Relaxed crystal structures

Pb2ThS4 (I-42d), relaxed in r2SCAN+rVV10:
{"group": "I-42d", "cell": {"a": 8.692, "c": 8.802}, "sites": [["Th", "4a", 0, 0, 0], ["Pb", "8d", 0.3828, 0.25, 0.125], ["S", "16e", 0.067, 0.3159, 0.957]]}

CaLa2S4 (Cc), relaxed in r2SCAN+rVV10:
{"group": "Cc", "cell": {"a": 8.647, "b": 12.271, "c": 7.517, "beta": 125.23}, "sites": [["La", "4a", 0.125, 0.8755, 0.25], ["Ca", "4a", 0.6904, 0.9406, 0.6285], ["La", "4a", 0.3174, 0.8127, 0.8849], ["S", "4a", 0.9864, 0.744, 0.8619], ["S", "4a", 0.3771, -0.0037, 0.6472], ["S", "4a", 0.9474, 0.0741, 1.0054], ["S", "4a", 0.2034, 0.6799, 0.5078]]}

La2CdS4 (I-42d), relaxed in r2SCAN+rVV10:
{"group": "I-42d", "cell": {"a": 8.512, "c": 8.964}, "sites": [["Cd", "4a", 0, 0, 0], ["La", "8d", 0.3623, 0.25, 0.125], ["S", "16e", 0.0694, 0.3038, 0.9399]]}

PbLa2S4 (P2221), relaxed in r2SCAN+rVV10:
{"group": "P222_1", "cell": {"a": 8.752, "b": 8.783, "c": 8.781}, "sites": [["Pb", "2a", 0.3639, 0, 0], ["Pb", "2c", 0, 0.8751, 0.25], ["La", "2b", 0.1201, 0.5, 0], ["La", "2d", 0.5, 0.6301, 0.25], ["La", "4e", 0.2543, 0.2384, 0.3734], ["S", "4e", 0.0677, 0.1853, 0.0758], ["S", "4e", 0.182, 0.4388, 0.6766], ["S", "4e", 0.3249, 0.0815, 0.673], ["S", "4e", 0.4251, 0.3287, 0.0742]]}
